Relaxed structures: Pnma NiGe(101) on I4/mcm Ta2Si(211)

3 cells of NiGe(101) on 2 of Ta2Si(211), with [1-1-1] along [11-3]; the film is strained by +2.0% and −4.0% in the plane and +1.3% along its normal. The learned potential PET-MAD placed the film on the substrate, for up to three pairs of terminations. DFT then relaxed up to 6 Å on each side of the interface, with the rest of the substrate held and the rest of the film rigid, and the same atoms of each slab alone.

The interface (36 Ge, 36 Ni, 20 Si and 40 Ta atoms), relaxed in r2SCAN+rVV10:
132
Lattice="3.792 7.858 0 -6.2642 7.858 0 0 0 38.4" pbc="T T F"
Si -3.125 7.547 7.632
Si 1.903 7.547 7.632
Ta 0.665 3.212 8.149
Ta -0.571 11.07 8.149
Ta -1.921 5.207 8.42
Ta -3.157 13.065 8.42
Ta -5.706 8.028 8.455
Ta -0.678 8.028 8.455
Si -4.427 5.761 8.735
Si 0.601 5.761 8.735
Ta -3.15 9.951 8.772
Ta 1.878 9.951 8.772
Si -0.631 3.927 10.208
Si -1.867 11.785 10.208
Ta -3.115 7.488 10.341
Ta 1.913 7.488 10.341
Ta 0.609 1.686 10.719
Ta -0.627 9.544 10.719
Ta -3.166 4.417 10.79
Ta 1.862 4.417 10.79
Ta -0.657 6.376 11.095
Ta -1.893 14.234 11.095
Si -3.135 9.977 11.364
Si 1.893 9.977 11.364
Si -4.375 8.159 12.564
Si 0.653 8.159 12.564
Ta -0.585 3.931 12.78
Ta -1.821 11.789 12.78
Ta -3.118 5.941 13.151
Ta 1.91 5.941 13.151
Ta -1.854 8.591 13.198
Ta 3.174 8.591 13.198
Ta -4.396 10.586 13.554
Ta 0.632 10.591 13.562
Si -0.614 6.357 13.772
Si -1.853 14.213 13.762
Si -1.869 4.556 14.997
Si -3.107 12.391 14.971
Ta -4.345 8.126 15.188
Ta 0.665 8.142 15.209
Ta -0.605 2.323 15.513
Ta 0.664 4.995 15.643
Ta -1.847 10.143 15.575
Ta -0.6 12.823 15.611
Ta -1.876 6.984 16.029
Ta 3.141 6.976 16.008
Si -4.345 10.567 16.143
Si 0.651 10.591 16.166
Si -5.642 8.783 17.384
Si -0.6 8.769 17.49
Ta -1.863 4.498 17.62
Ta -3.082 12.409 17.561
Ta -4.336 6.513 17.921
Ta 1.912 9.188 17.908
Ta 0.667 6.464 18.093
Ta -3.19 9.242 18.097
Ta 0.658 3.372 18.255
Ta -0.658 11.202 18.361
Si -1.81 6.938 18.659
Si 3.185 6.936 18.661
Ni -1.926 13.154 19.846
Ge -3.064 5.064 19.929
Ge -4.973 7.999 20.028
Ge -0.969 2.472 20.057
Ge 1.96 4.758 20.143
Ni 1.977 8.027 20.2
Ni -0.557 5.012 20.313
Ge -2.299 10.101 20.402
Ge -0.217 7.481 20.572
Ni -2.671 7.618 20.612
Ni -4.71 10.218 20.636
Ni -0.679 11.508 21.063
Ni 1.293 6.304 21.986
Ni -3.032 11.842 22.064
Ni -2.739 5.252 22.24
Ni -0.884 9.126 22.152
Ni -0.595 2.585 22.297
Ni -4.788 7.902 22.308
Ge 2.928 8.001 22.339
Ge -1.32 13.419 22.304
Ge 0.917 10.609 22.361
Ge -0.475 4.938 22.785
Ge -2.551 7.579 22.961
Ge -4.619 10.231 22.969
Ge 2.067 5.056 23.825
Ge 0.023 7.59 23.762
Ge -2.099 10.335 23.798
Ge -3.441 4.509 24.445
Ge -1.325 1.896 24.475
Ge -5.526 7.164 24.482
Ni 0.338 3.524 24.604
Ni -1.709 6.059 24.579
Ni 2.204 7.381 24.626
Ni -3.809 8.731 24.632
Ni 0.135 9.942 24.598
Ni -1.964 12.633 24.605
Ni 0.154 0.996 26.099
Ni -1.934 3.615 26.099
Ni 2.092 4.949 26.148
Ni -4.022 6.235 26.099
Ni 0.004 7.568 26.148
Ni -2.085 10.188 26.148
Ge -0.234 5.179 26.257
Ge -2.322 7.798 26.257
Ge -4.41 10.417 26.257
Ge 2.228 7.272 26.923
Ge 0.14 9.892 26.923
Ge -1.948 12.511 26.923
Ge -1.103 2.15 27.781
Ge -3.191 4.769 27.781
Ge -5.28 7.388 27.781
Ge 1.371 4.263 28.445
Ge -0.717 6.883 28.445
Ge -2.805 9.502 28.445
Ni -0.961 4.479 28.483
Ni -3.049 7.099 28.483
Ni -5.137 9.718 28.483
Ni 1.007 8.446 28.606
Ni -1.081 11.065 28.606
Ni -3.169 13.684 28.606
Ni 0.813 5.992 29.931
Ni -1.275 8.612 29.931
Ni -3.363 11.231 29.931
Ni -1.026 2.111 30.081
Ni -3.114 4.73 30.081
Ni -5.202 7.349 30.081
Ge 2.511 7.563 30.28
Ge 0.423 10.182 30.28
Ge -1.666 12.801 30.28
Ge -0.777 4.456 30.83
Ge -2.865 7.075 30.83
Ge -4.953 9.694 30.83

The strained slab of Pnma NiGe(101) alone (36 Ge and 36 Ni atoms), relaxed in r2SCAN+rVV10:
72
Lattice="3.792 7.858 0 -6.2642 7.858 0 0 0 24" pbc="T T F"
Ge -0.816 2.531 6.54
Ge -5.103 7.909 6.543
Ge -2.788 5.548 6.601
Ge -2.305 10.229 6.999
Ge 1.821 4.711 7.054
Ge -0.472 7.263 7.08
Ni -2.786 7.934 7.232
Ni -0.504 4.816 7.304
Ni -4.655 10.164 7.31
Ni 1.351 8.837 7.402
Ni -0.609 11.727 7.422
Ni -2.755 14.13 7.442
Ni 1.182 6.459 8.721
Ni -0.888 9.112 8.719
Ni -2.926 11.771 8.795
Ni -0.578 2.532 8.886
Ni -2.688 5.148 8.93
Ni -4.845 7.888 8.915
Ge 2.887 8.013 8.909
Ge 0.864 10.63 8.857
Ge -1.213 13.344 8.969
Ge -2.587 7.542 9.504
Ge -0.462 4.899 9.578
Ge -4.609 10.206 9.603
Ge 2.065 5.047 10.447
Ge -0.029 7.639 10.416
Ge -2.078 10.258 10.438
Ge -1.342 1.886 11.094
Ge -3.437 4.479 11.114
Ge -5.534 7.135 11.116
Ni -1.748 6.087 11.238
Ni 0.13 9.948 11.242
Ni -1.968 12.596 11.248
Ni 0.352 3.461 11.275
Ni 2.188 7.364 11.25
Ni -3.808 8.69 11.257
Ni 0.134 0.955 12.739
Ni -1.954 3.574 12.739
Ni -4.042 6.193 12.739
Ni 2.072 4.908 12.787
Ni -0.016 7.527 12.787
Ni -2.104 10.146 12.787
Ge -0.254 5.137 12.897
Ge -2.342 7.757 12.897
Ge -4.43 10.376 12.897
Ge 2.209 7.231 13.563
Ge 0.121 9.85 13.563
Ge -1.967 12.47 13.563
Ge -1.123 2.108 14.421
Ge -3.211 4.727 14.421
Ge -5.299 7.347 14.421
Ge 1.352 4.222 15.085
Ni -0.98 4.438 15.123
Ge -0.736 6.841 15.085
Ni -3.068 7.057 15.123
Ge -2.824 9.46 15.085
Ni -5.156 9.677 15.123
Ni 0.988 8.404 15.245
Ni -1.1 11.024 15.245
Ni -3.188 13.643 15.245
Ni 0.793 5.951 16.571
Ni -1.295 8.57 16.571
Ni -3.383 11.19 16.571
Ni -1.046 2.069 16.721
Ni -3.134 4.689 16.721
Ni -5.222 7.308 16.721
Ge 2.491 7.521 16.92
Ge 0.403 10.14 16.92
Ge -1.685 12.76 16.92
Ge -0.796 4.414 17.47
Ge -2.884 7.034 17.47
Ge -4.972 9.653 17.47

The interface (36 Ge, 36 Ni, 20 Si and 40 Ta atoms), relaxed in r2SCAN+rVV10:
132
Lattice="3.792 7.858 0 -6.2642 7.858 0 0 0 35.84" pbc="T T F"
Si -3.125 7.547 6.557
Si 1.903 7.547 6.557
Ta 0.665 3.212 7.075
Ta -0.571 11.07 7.075
Ta -1.921 5.207 7.346
Ta -3.157 13.065 7.346
Ta -5.706 8.028 7.381
Ta -0.678 8.028 7.381
Si -4.427 5.761 7.66
Si 0.601 5.761 7.66
Ta -3.15 9.951 7.697
Ta 1.878 9.951 7.697
Si -0.631 3.927 9.134
Si -1.867 11.785 9.134
Ta -3.115 7.488 9.267
Ta 1.913 7.488 9.267
Ta 0.609 1.686 9.645
Ta -0.627 9.544 9.645
Ta -3.166 4.417 9.716
Ta 1.862 4.417 9.716
Ta -0.657 6.376 10.021
Ta -1.893 14.234 10.021
Si -3.135 9.977 10.289
Si 1.893 9.977 10.289
Si -4.375 8.159 11.489
Si 0.653 8.159 11.489
Ta -0.585 3.931 11.705
Ta -1.821 11.789 11.705
Ta -3.118 5.941 12.077
Ta 1.91 5.941 12.077
Ta -1.854 8.591 12.123
Ta 3.174 8.591 12.123
Ta -4.406 10.586 12.496
Ta 0.63 10.589 12.496
Si -0.618 6.354 12.697
Si -1.846 14.211 12.682
Si -1.865 4.531 13.933
Si -3.108 12.399 13.898
Ta -4.344 8.128 14.12
Ta 0.662 8.145 14.112
Ta -0.605 2.278 14.517
Ta 0.65 4.957 14.542
Ta -1.867 10.14 14.481
Ta -0.591 12.815 14.534
Ta 3.139 7.01 14.898
Ta -1.899 6.978 14.955
Si -4.358 10.571 15.111
Si 0.665 10.581 15.097
Si -5.597 8.758 16.347
Si -0.631 8.798 16.338
Ta -3.11 12.424 16.487
Ta -1.84 4.5 16.584
Ta 0.634 6.544 16.816
Ta -4.309 6.502 16.88
Ta 1.887 9.272 16.988
Ta -3.115 9.299 17.067
Ta -0.693 11.238 17.174
Ta 0.716 3.296 17.316
Si 3.208 6.901 17.498
Si -1.821 6.913 17.597
Ni 1.764 5.45 18.614
Ni -5.498 8.373 18.585
Ni -0.809 8.735 18.66
Ni -3.017 5.248 18.927
Ni -3.149 11.35 18.939
Ge -1.636 13.057 18.972
Ni -0.867 2.432 19.189
Ge -0.589 4.872 19.221
Ge 1.742 7.848 19.213
Ge 0.676 10.657 19.242
Ge -3.326 7.565 19.467
Ge -4.92 10.201 19.891
Ge -2.285 9.978 20.53
Ge -0.359 7.694 20.709
Ge 1.864 4.861 20.77
Ge -3.591 4.512 21.245
Ge -2.043 14.914 21.206
Ni -1.767 5.906 21.252
Ge 2.148 9.729 21.378
Ni -2.119 12.48 21.372
Ni 0.033 3.478 21.523
Ni 1.92 7.337 21.484
Ni -4.094 8.559 21.469
Ni -0.183 10.028 21.508
Ni -0.112 0.878 22.945
Ni -4.294 6.143 22.886
Ni -2.344 10.04 22.945
Ni -2.183 3.566 22.965
Ni 1.852 4.815 23.032
Ni -0.271 7.501 22.993
Ge -0.489 5.128 23.133
Ge -2.578 7.642 23.072
Ge -4.67 10.287 23.082
Ge -2.183 12.416 23.724
Ge 1.962 7.181 23.78
Ge -0.125 9.831 23.798
Ge -1.355 2.058 24.612
Ge -3.443 4.677 24.612
Ge -5.531 7.296 24.612
Ge 1.113 4.16 25.3
Ge -0.975 6.779 25.3
Ge -3.063 9.399 25.3
Ni -1.213 4.387 25.373
Ni -3.301 7.007 25.373
Ni 0.717 8.347 25.429
Ni -5.389 9.626 25.373
Ni -1.371 10.967 25.429
Ni -3.459 13.586 25.429
Ni -1.372 1.928 26.906
Ni -3.46 4.547 26.906
Ni 0.488 5.835 26.912
Ni -5.548 7.166 26.906
Ni -1.6 8.454 26.912
Ni -3.688 11.073 26.912
Ge 2.201 7.424 27.09
Ge 0.113 10.043 27.09
Ge -1.975 12.663 27.09
Ge -1.215 4.266 27.698
Ge -3.303 6.886 27.698
Ge -5.391 9.505 27.698
Ge 1.288 4.373 28.771
Ge -0.8 6.993 28.771
Ge -2.888 9.612 28.771
Ni -0.385 2.794 29.221
Ni -2.473 5.413 29.221
Ni 1.513 6.724 29.178
Ni -4.561 8.032 29.221
Ni -0.576 9.343 29.178
Ni -2.664 11.963 29.178
Ge 1.758 9.066 29.376
Ge -0.33 11.685 29.376
Ge -2.418 14.304 29.376

The strained slab of Pnma NiGe(101) alone (36 Ge and 36 Ni atoms), relaxed in r2SCAN+rVV10:
72
Lattice="3.792 7.858 0 -6.2642 7.858 0 0 0 24" pbc="T T F"
Ge 2.642 7.795 6.849
Ge 0.597 10.427 6.879
Ge -1.506 13.093 6.886
Ni -0.855 2.274 7.031
Ni -2.954 4.931 7.033
Ni 1.006 6.217 6.986
Ni -5.074 7.594 7.038
Ni -1.066 8.855 6.998
Ni -3.143 11.501 6.997
Ge -0.658 4.626 7.483
Ge -2.767 7.288 7.487
Ge -4.821 9.928 7.459
Ge 1.836 4.752 8.512
Ge -0.252 7.362 8.505
Ge -2.332 10.002 8.503
Ge 2.218 9.467 9.115
Ge 0.132 12.099 9.118
Ge -1.964 14.737 9.12
Ni 0.144 3.178 9.324
Ni -1.948 5.811 9.316
Ni 1.995 7.108 9.329
Ni -4.049 8.461 9.318
Ni -0.086 9.727 9.319
Ni -2.171 12.368 9.321
Ni -0.075 0.731 10.796
Ni -2.161 3.337 10.791
Ni -4.255 5.965 10.793
Ni -0.23 7.3 10.846
Ni -2.31 9.921 10.845
Ni 1.863 4.688 10.851
Ge -0.462 4.897 10.94
Ge -2.555 7.522 10.932
Ge -4.632 10.147 10.954
Ge 2 7.021 11.623
Ge -0.088 9.634 11.619
Ge -2.174 12.256 11.619
Ge -1.328 1.878 12.456
Ge -3.416 4.497 12.456
Ge -5.504 7.117 12.456
Ge 1.141 3.98 13.145
Ge -0.947 6.6 13.145
Ge -3.035 9.219 13.145
Ni -1.186 4.208 13.217
Ni -3.274 6.827 13.217
Ni -5.362 9.446 13.217
Ni 0.744 8.168 13.274
Ni -1.344 10.787 13.274
Ni -3.432 13.406 13.274
Ni -1.345 1.748 14.75
Ni -3.433 4.367 14.75
Ni 0.516 5.655 14.756
Ni -5.521 6.987 14.75
Ni -1.572 8.274 14.756
Ni -3.66 10.893 14.756
Ge 2.229 7.244 14.934
Ge 0.141 9.864 14.934
Ge -1.947 12.483 14.934
Ge -1.188 4.087 15.542
Ge -3.276 6.706 15.542
Ge -5.364 9.325 15.542
Ge 1.315 4.193 16.616
Ge -0.773 6.813 16.616
Ge -2.861 9.432 16.616
Ni 1.54 6.544 17.022
Ni -0.548 9.164 17.022
Ni -2.636 11.783 17.022
Ni -0.358 2.614 17.066
Ni -2.446 5.233 17.066
Ni -4.534 7.853 17.066
Ge 1.785 8.886 17.22
Ge -0.303 11.505 17.22
Ge -2.391 14.125 17.22
